Relaxed structures from a DFT study of Fe on Si's site at the Frank partial of interstitial type in Si (Fd-3m)

They can include metastable forms and reference structures, such as a clean host or a free molecule. Learned potentials proposed many of the starting structures, and made any amorphous part.

The defect in the dipole's cell (FeSi623, charge +2, net moment 4 μB), relaxed in r2SCAN:
624
Lattice="20.0514 -20.3168 -0.0005 20.2121 20.3168 -0.0013 0 0 15.3992" pbc="T T T"
Si 25.358 -12.392 0.021
Si 18.653 -9.754 0.02
Si 14.123 -9.157 0.009
Si 20.903 -9.005 0.037
Si 14.142 -6.766 0.045
Si 25.568 6.793 0.031
Si 18.801 9.015 0.034
Si 25.583 9.185 -0.002
Si 21.05 9.767 0.013
Si 14.334 12.391 0.02
Si 25.374 -10.047 0.052
Si 27.662 -9.523 0.09
Si 27.658 -7.139 0.098
Si 20.935 -6.652 0.07
Si 29.923 -6.559 0.097
Si 23.218 -5.964 0.084
Si 16.377 -5.895 0.065
Si 29.963 -4.159 0.119
Si 23.273 -3.586 0.113
Si 16.393 -3.515 0.112
Si 25.575 -2.896 0.126
Si 11.805 -2.813 0.12
Si 18.674 -2.737 0.116
Si 21.051 2.75 0.111
Si 27.924 2.894 0.097
Si 23.329 3.531 0.096
Si 16.459 3.599 0.13
Si 23.337 5.912 0.054
Si 16.5 5.975 0.092
Si 9.774 6.556 0.126
Si 18.779 6.664 0.069
Si 12.043 7.134 0.111
Si 12.037 9.518 0.09
Si 14.325 10.046 0.054
Si 25.66 -0.478 0.191
Si 18.73 -0.366 0.177
Si 21.011 0.377 0.168
Si 14.17 2.891 0.16
Si 9.758 4.157 0.176
Si 27.949 0.403 0.294
Si 14.182 0.471 0.273
Si 11.918 -0.297 0.426
Si 8.29 -1.34 1.475
Si 31.45 1.46 1.46
Si 6.001 -1.136 1.603
Si 33.704 -1.113 1.689
Si 5.944 1.127 1.669
Si 33.704 1.159 1.679
Si 3.832 1.958 1.749
Si 37.78 1.98 1.745
Si 22.068 18.349 1.74
Si 19.719 -19.146 1.764
Si 17.551 -15.994 1.85
Si 6.382 -4.766 1.843
Si 8.502 -3.636 1.843
Si 35.815 -1.954 1.761
Si 22.126 16.007 1.839
Si 19.915 19.158 1.76
Si 24.111 -16.058 1.879
Si 19.748 -15.202 1.866
Si 13.098 -13.17 1.883
Si 26.439 -13.249 1.946
Si 19.751 -12.869 1.905
Si 15.278 -12.211 1.899
Si 21.988 -12.141 1.923
Si 15.285 -9.857 1.932
Si 10.812 -9.566 1.898
Si 17.512 -9.007 1.949
Si 10.861 -7.187 1.893
Si 33.339 -4.755 1.917
Si 35.631 -4.258 1.88
Si 31.226 3.728 1.874
Si 6.36 4.74 1.905
Si 33.33 4.828 1.857
Si 28.843 7.228 1.893
Si 22.199 9.029 1.94
Si 28.89 9.606 1.896
Si 24.425 9.89 1.921
Si 17.705 12.148 1.919
Si 24.431 12.247 1.887
Si 19.94 12.878 1.897
Si 26.613 13.224 1.868
Si 19.932 15.21 1.858
Si 28.74 -10.442 2.02
Si 22.013 -9.805 1.959
Si 24.29 -9.179 1.979
Si 30.999 -7.492 2.016
Si 24.318 -6.815 2.007
Si 17.532 -6.646 1.985
Si 26.601 -6.201 2.026
Si 12.985 -6.028 1.973
Si 19.796 -5.874 1.998
Si 26.655 -3.794 2.05
Si 12.974 -3.593 2.035
Si 19.835 -3.51 2.033
Si 22.129 -2.782 2.041
Si 15.237 -2.736 2.044
Si 24.496 2.753 2.021
Si 19.895 3.526 2.032
Si 26.742 3.631 2.016
Si 19.923 5.89 1.996
Si 26.727 6.065 1.961
Si 13.109 6.202 2.039
Si 22.184 6.666 1.975
Si 15.392 6.819 2.014
Si 8.696 7.493 2.036
Si 15.412 9.183 1.981
Si 17.688 9.812 1.956
Si 10.958 10.441 2.016
Si 13.257 13.239 1.952
Si 28.938 -3.157 2.077
Si 22.194 -0.407 2.075
Si 17.586 0.42 2.109
Si 24.49 0.352 2.098
Si 17.605 2.796 2.055
Si 10.791 3.152 2.135
Si 13.073 3.794 2.076
Si 15.315 -0.341 2.168
Si 28.958 -0.71 2.31
Si 10.874 0.714 2.426
Si 8.816 -0.071 3.34
Si 30.942 0.153 3.328
Si 5.021 -1.926 3.55
Si 32.547 -1.569 3.63
Si 7.14 1.594 3.591
Si 34.672 1.955 3.609
Si 20.738 -18.341 3.694
Si 2.862 -1.158 3.656
Si 36.823 -1.144 3.683
Si 2.827 1.157 3.675
Si 36.815 1.173 3.685
Si 18.911 18.349 3.694
Si 20.822 -15.998 3.787
Si 23.043 -15.261 3.807
Si 16.471 -15.219 3.785
Si 16.436 -12.897 3.821
Si 23.076 -12.946 3.846
Si 18.648 -12.092 3.835
Si 11.962 -10.218 3.826
Si 9.711 -6.537 3.808
Si 5.179 -4.216 3.759
Si 9.729 -4.145 3.792
Si 32.261 -3.865 3.824
Si 7.438 3.881 3.827
Si 29.978 4.2 3.803
Si 34.515 4.248 3.776
Si 29.992 6.584 3.812
Si 32.129 7.736 3.808
Si 25.582 9.187 3.85
Si 27.741 10.257 3.821
Si 21.052 12.108 3.825
Si 27.787 12.622 3.8
Si 16.618 12.948 3.843
Si 23.263 12.92 3.808
Si 23.222 15.242 3.769
Si 16.645 15.263 3.806
Si 18.862 16.005 3.782
Si 25.358 -12.391 3.871
Si 25.375 -10.045 3.903
Si 18.655 -9.751 3.871
Si 27.662 -9.52 3.941
Si 14.124 -9.156 3.86
Si 20.904 -9.004 3.887
Si 14.143 -6.765 3.895
Si 20.933 -6.652 3.921
Si 23.214 -5.965 3.935
Si 16.379 -5.894 3.914
Si 27.922 2.849 3.94
Si 23.331 3.528 3.941
Si 23.337 5.91 3.902
Si 16.5 5.974 3.941
Si 18.779 6.664 3.918
Si 25.567 6.795 3.883
Si 18.802 9.015 3.883
Si 12.037 9.519 3.939
Si 21.05 9.767 3.862
Si 14.326 10.041 3.906
Si 14.338 12.384 3.875
Si 27.661 -7.136 3.95
Si 29.927 -6.555 3.955
Si 29.948 -4.153 3.992
Si 23.267 -3.588 3.964
Si 16.395 -3.514 3.96
Si 25.558 -2.883 3.98
Si 11.805 -2.814 3.97
Si 18.677 -2.736 3.962
Si 18.743 -0.365 4.016
Si 21.031 0.377 3.999
Si 21.053 2.749 3.957
Si 14.17 2.891 4.009
Si 16.459 3.599 3.978
Si 9.756 4.156 4.026
Si 9.774 6.556 3.976
Si 12.042 7.135 3.96
Si 25.587 -0.459 4.065
Si 14.181 0.471 4.12
Si 27.86 0.326 4.175
Si 11.917 -0.297 4.274
Si 8.285 -1.341 5.326
Si 31.392 1.377 5.354
Si 5.995 -1.136 5.456
Si 5.934 1.127 5.524
Si 33.676 1.162 5.503
Si 19.741 -19.146 5.629
Si 35.84 -1.95 5.615
Si 33.737 -1.103 5.56
Si 3.819 1.956 5.608
Si 37.811 1.983 5.619
Si 22.07 18.348 5.594
Si 19.919 19.158 5.618
Si 24.108 -16.06 5.731
Si 17.558 -15.991 5.706
Si 19.753 -15.2 5.72
Si 13.086 -13.192 5.732
Si 15.269 -12.223 5.749
Si 10.812 -9.567 5.749
Si 10.862 -7.188 5.743
Si 6.381 -4.766 5.696
Si 35.628 -4.253 5.726
Si 8.501 -3.636 5.694
Si 31.197 3.674 5.705
Si 33.313 4.799 5.707
Si 28.84 7.227 5.744
Si 28.89 9.605 5.747
Si 24.43 12.249 5.738
Si 19.942 12.878 5.748
Si 26.613 13.224 5.721
Si 19.935 15.21 5.711
Si 22.128 16.007 5.69
Si 26.438 -13.25 5.796
Si 19.754 -12.868 5.757
Si 21.989 -12.141 5.774
Si 15.279 -9.866 5.782
Si 22.012 -9.805 5.81
Si 24.289 -9.18 5.829
Si 17.508 -9.012 5.799
Si 17.527 -6.651 5.836
Si 12.985 -6.028 5.823
Si 19.79 -5.878 5.848
Si 33.331 -4.735 5.75
Si 6.357 4.739 5.755
Si 19.922 5.889 5.844
Si 26.726 6.053 5.808
Si 22.184 6.666 5.824
Si 22.198 9.028 5.79
Si 15.414 9.18 5.832
Si 17.689 9.81 5.807
Si 24.424 9.892 5.771
Si 17.707 12.146 5.77
Si 13.256 13.253 5.793
Si 28.74 -10.442 5.869
Si 31.001 -7.494 5.869
Si 24.313 -6.817 5.857
Si 26.594 -6.201 5.876
Si 26.635 -3.793 5.901
Si 12.975 -3.593 5.884
Si 19.827 -3.514 5.883
Si 28.913 -3.147 5.945
Si 22.118 -2.786 5.891
Si 15.238 -2.736 5.893
Si 22.158 -0.409 5.935
Si 17.59 0.419 5.949
Si 17.605 2.795 5.903
Si 24.484 2.751 5.873
Si 19.893 3.525 5.879
Si 26.74 3.614 5.857
Si 13.074 3.794 5.925
Si 13.11 6.201 5.888
Si 15.393 6.817 5.864
Si 8.695 7.492 5.886
Si 10.958 10.439 5.867
Si 15.318 -0.341 6.013
Si 24.432 0.353 5.967
Si 10.793 3.151 5.984
Si 28.842 -0.705 6.203
Si 10.878 0.713 6.275
Si 8.821 -0.071 7.186
Si 30.858 0.083 7.201
Si 5.014 -1.924 7.405
Si 7.146 1.594 7.436
Si 32.527 -1.58 7.47
Si 2.853 -1.158 7.516
Si 36.825 -1.143 7.545
Si 2.816 1.157 7.542
Si 36.787 1.173 7.53
Si 34.636 1.946 7.457
Si 20.723 -18.344 7.573
Si 20.82 -16.001 7.643
Si 16.463 -15.226 7.636
Si 5.177 -4.213 7.611
Si 9.731 -4.146 7.641
Si 29.965 4.177 7.645
Si 34.505 4.24 7.628
Si 23.22 15.243 7.623
Si 18.859 16.007 7.631
Si 18.912 18.351 7.552
Si 23.04 -15.263 7.659
Si 16.43 -12.903 7.672
Si 23.073 -12.947 7.697
Si 25.356 -12.393 7.722
Si 18.643 -12.097 7.685
Si 11.96 -10.226 7.676
Si 18.651 -9.756 7.721
Si 14.121 -9.161 7.71
Si 20.899 -9.008 7.737
Si 14.141 -6.769 7.745
Si 9.712 -6.538 7.658
Si 32.255 -3.875 7.67
Si 7.439 3.881 7.675
Si 29.99 6.568 7.658
Si 25.566 6.792 7.728
Si 32.125 7.725 7.658
Si 18.802 9.014 7.734
Si 25.583 9.184 7.698
Si 21.05 9.766 7.713
Si 27.744 10.251 7.674
Si 21.051 12.108 7.677
Si 14.336 12.392 7.718
Si 27.789 12.618 7.651
Si 23.262 12.921 7.659
Si 16.617 12.95 7.692
Si 16.642 15.266 7.654
Si 25.372 -10.048 7.752
Si 27.66 -9.522 7.79
Si 27.656 -7.138 7.798
Si 20.927 -6.657 7.771
Si 29.923 -6.559 7.806
Si 23.206 -5.97 7.785
Si 16.376 -5.897 7.765
Si 29.939 -4.159 7.84
Si 23.252 -3.594 7.816
Si 16.392 -3.517 7.811
Si 25.537 -2.886 7.832
Si 11.806 -2.814 7.82
Si 18.671 -2.738 7.813
Si 21.045 2.749 7.807
Si 27.899 2.834 7.793
Si 23.321 3.531 7.79
Si 16.461 3.597 7.828
Si 23.334 5.912 7.752
Si 16.501 5.972 7.791
Si 9.775 6.556 7.825
Si 18.78 6.663 7.768
Si 12.044 7.133 7.809
Si 12.038 9.516 7.788
Si 14.325 10.046 7.753
Si 25.532 -0.463 7.928
Si 18.724 -0.367 7.868
Si 21 0.377 7.853
Si 14.172 2.89 7.859
Si 9.757 4.156 7.875
Si 14.187 0.47 7.969
Si 11.922 -0.298 8.123
Si 27.789 0.31 8.052
Si 8.291 -1.34 9.173
Si 31.356 1.352 9.202
Si 6.002 -1.135 9.303
Si 33.704 -1.109 9.414
Si 5.948 1.128 9.371
Si 33.638 1.155 9.357
Si 19.684 -19.145 9.496
Si 6.382 -4.765 9.544
Si 8.502 -3.635 9.542
Si 35.814 -1.946 9.469
Si 3.837 1.958 9.454
Si 37.732 1.972 9.499
Si 31.185 3.653 9.546
Si 22.123 16.009 9.542
Si 22.055 18.351 9.453
Si 19.899 19.159 9.485
Si 24.112 -16.058 9.58
Si 17.541 -16 9.561
Si 19.741 -15.207 9.571
Si 26.439 -13.25 9.646
Si 13.081 -13.204 9.583
Si 19.745 -12.875 9.608
Si 15.263 -12.23 9.599
Si 21.982 -12.146 9.624
Si 15.276 -9.872 9.633
Si 10.812 -9.574 9.599
Si 17.504 -9.017 9.649
Si 10.861 -7.192 9.593
Si 33.331 -4.738 9.597
Si 35.625 -4.252 9.574
Si 6.36 4.74 9.605
Si 33.301 4.784 9.561
Si 28.847 7.205 9.599
Si 22.198 9.028 9.64
Si 28.893 9.589 9.599
Si 24.424 9.89 9.62
Si 17.704 12.149 9.621
Si 24.431 12.247 9.586
Si 19.939 12.88 9.599
Si 13.255 13.25 9.642
Si 26.612 13.226 9.568
Si 19.929 15.213 9.562
Si 28.74 -10.444 9.718
Si 22.007 -9.81 9.66
Si 24.284 -9.185 9.679
Si 31.002 -7.502 9.714
Si 24.307 -6.822 9.706
Si 17.524 -6.655 9.686
Si 26.588 -6.208 9.725
Si 12.984 -6.031 9.673
Si 19.786 -5.882 9.699
Si 26.625 -3.801 9.747
Si 12.975 -3.595 9.735
Si 19.821 -3.519 9.735
Si 22.108 -2.789 9.744
Si 15.237 -2.737 9.744
Si 24.468 2.751 9.722
Si 19.894 3.525 9.732
Si 26.721 3.621 9.701
Si 19.922 5.888 9.696
Si 26.72 6.055 9.656
Si 13.111 6.201 9.737
Si 22.184 6.665 9.676
Si 15.393 6.818 9.712
Si 8.696 7.492 9.735
Si 15.413 9.182 9.679
Si 17.688 9.812 9.657
Si 10.96 10.434 9.714
Si 28.899 -3.156 9.789
Si 22.124 -0.412 9.788
Si 17.588 0.419 9.808
Si 24.38 0.354 9.814
Si 17.605 2.794 9.756
Si 10.793 3.151 9.833
Si 13.075 3.793 9.775
Si 15.317 -0.342 9.868
Si 28.823 -0.713 10.04
Si 10.88 0.714 10.124
Si 8.824 -0.073 11.036
Si 30.813 0.095 11.083
Si 5.024 -1.926 11.25
Si 32.487 -1.577 11.329
Si 7.152 1.594 11.288
Si 20.74 -18.342 11.4
Si 2.866 -1.158 11.359
Si 36.768 -1.147 11.418
Si 2.829 1.156 11.378
Si 36.677 1.169 11.418
Si 34.481 1.905 11.384
Si 18.87 18.355 11.414
Si 20.822 -16 11.489
Si 23.042 -15.261 11.508
Si 16.441 -15.242 11.489
Si 16.417 -12.916 11.523
Si 23.074 -12.947 11.546
Si 18.633 -12.105 11.535
Si 11.96 -10.23 11.526
Si 9.711 -6.537 11.506
Si 5.178 -4.215 11.459
Si 9.731 -4.145 11.49
Si 32.255 -3.878 11.515
Si 7.441 3.882 11.526
Si 29.975 4.138 11.504
Si 34.478 4.213 11.489
Si 30.001 6.543 11.517
Si 32.123 7.719 11.509
Si 25.582 9.185 11.548
Si 27.742 10.254 11.518
Si 21.051 12.108 11.526
Si 27.788 12.62 11.497
Si 23.263 12.92 11.507
Si 16.613 12.953 11.544
Si 23.221 15.242 11.47
Si 16.635 15.269 11.506
Si 18.851 16.01 11.483
Si 25.357 -12.393 11.571
Si 25.372 -10.048 11.601
Si 18.646 -9.762 11.571
Si 27.66 -9.526 11.639
Si 14.12 -9.163 11.56
Si 20.896 -9.013 11.587
Si 27.657 -7.143 11.645
Si 14.141 -6.771 11.595
Si 20.924 -6.661 11.621
Si 29.925 -6.574 11.649
Si 23.203 -5.975 11.634
Si 16.376 -5.897 11.615
Si 27.884 2.841 11.629
Si 23.324 3.53 11.648
Si 23.335 5.912 11.605
Si 16.5 5.974 11.641
Si 18.78 6.663 11.619
Si 25.566 6.794 11.579
Si 18.802 9.015 11.583
Si 12.038 9.516 11.638
Si 21.05 9.766 11.562
Si 14.325 10.044 11.602
Si 14.334 12.389 11.568
Si 29.944 -4.179 11.668
Si 23.249 -3.6 11.666
Si 16.392 -3.517 11.662
Si 25.534 -2.896 11.68
Si 11.806 -2.813 11.669
Si 18.672 -2.738 11.666
Si 18.728 -0.366 11.729
Si 21.008 0.377 11.721
Si 21.047 2.749 11.662
Si 14.171 2.891 11.709
Si 16.459 3.599 11.679
Si 9.758 4.157 11.724
Si 9.775 6.556 11.675
Si 12.044 7.133 11.659
Si 25.485 -0.478 11.756
Si 27.708 0.332 11.827
Si 14.184 0.471 11.821
Si 11.92 -0.297 11.974
Si 8.292 -1.341 13.024
Si 6.004 -1.136 13.152
Si 5.947 1.127 13.219
Si 19.718 -19.148 13.318
Si 35.73 -1.935 13.341
Si 33.584 -1.128 13.327
Si 33.401 1.133 13.296
Si 31.029 1.161 13.294
Si 3.835 1.958 13.299
Si 37.777 1.975 13.303
Si 22.068 18.347 13.291
Si 19.917 19.156 13.316
Si 24.112 -16.058 13.429
Si 17.55 -15.999 13.403
Si 19.747 -15.203 13.417
Si 13.066 -13.223 13.436
Si 15.252 -12.24 13.45
Si 10.812 -9.568 13.446
Si 10.861 -7.188 13.441
Si 6.383 -4.767 13.393
Si 33.327 -4.745 13.447
Si 35.615 -4.249 13.426
Si 8.502 -3.636 13.392
Si 31.146 3.554 13.427
Si 33.263 4.754 13.412
Si 28.846 7.22 13.437
Si 28.891 9.6 13.441
Si 24.431 12.247 13.436
Si 19.94 12.879 13.447
Si 26.613 13.224 13.417
Si 19.93 15.211 13.408
Si 22.125 16.006 13.389
Si 26.439 -13.25 13.495
Si 19.75 -12.871 13.455
Si 21.987 -12.142 13.473
Si 15.273 -9.878 13.482
Si 22.013 -9.805 13.509
Si 24.291 -9.179 13.528
Si 17.502 -9.019 13.499
Si 17.525 -6.656 13.536
Si 12.984 -6.029 13.522
Si 19.789 -5.881 13.55
Si 6.36 4.739 13.454
Si 19.922 5.89 13.546
Si 26.727 6.061 13.506
Si 22.183 6.667 13.526
Si 22.198 9.029 13.49
Si 15.412 9.183 13.53
Si 17.688 9.811 13.506
Si 24.424 9.89 13.47
Si 17.705 12.148 13.468
Si 13.251 13.245 13.491
Si 28.739 -10.444 13.568
Si 30.998 -7.504 13.566
Si 24.318 -6.813 13.555
Si 26.604 -6.2 13.572
Si 26.656 -3.788 13.59
Si 12.974 -3.593 13.585
Si 19.826 -3.516 13.586
Si 28.946 -3.138 13.602
Si 22.117 -2.787 13.596
Si 15.236 -2.736 13.594
Si 17.604 2.796 13.606
Si 24.487 2.751 13.578
Si 19.893 3.526 13.584
Si 26.74 3.626 13.556
Si 13.075 3.794 13.626
Si 13.11 6.202 13.588
Si 15.393 6.819 13.563
Si 8.696 7.491 13.585
Si 10.958 10.433 13.565
Si 28.903 -0.648 13.67
Si 22.157 -0.41 13.655
Si 15.315 -0.341 13.719
Si 17.584 0.42 13.661
Si 24.435 0.352 13.687
Si 10.793 3.152 13.684
Si 10.878 0.714 13.974
Si 8.822 -0.072 14.887
Si 5.022 -1.925 15.099
Si 7.149 1.594 15.137
Si 34.594 1.931 15.13
Si 20.739 -18.341 15.242
Si 2.864 -1.158 15.205
Si 36.807 -1.15 15.232
Si 2.828 1.157 15.224
Si 36.759 1.166 15.21
Si 18.899 18.348 15.24
Si 20.823 -15.999 15.336
Si 16.455 -15.23 15.329
Si 5.178 -4.215 15.308
Si 9.73 -4.146 15.34
Si 32.353 -1.585 15.255
Fe 30.424 -0.08 15.334
Si 34.497 4.229 15.317
Si 27.788 12.619 15.347
Si 23.222 15.242 15.319
Si 18.854 16.005 15.329
Si 23.043 -15.26 15.357
Si 16.428 -12.905 15.368
Si 23.075 -12.946 15.395
Si 18.642 -12.097 15.382
Si 11.962 -10.217 15.374
Si 9.711 -6.537 15.356
Si 32.288 -3.897 15.39
Si 7.44 3.882 15.376
Si 29.989 4.207 15.362
Si 29.997 6.589 15.36
Si 32.127 7.738 15.359
Si 27.743 10.253 15.367
Si 21.051 12.108 15.375
Si 16.615 12.95 15.39
Si 23.263 12.92 15.357
Si 16.637 15.266 15.351
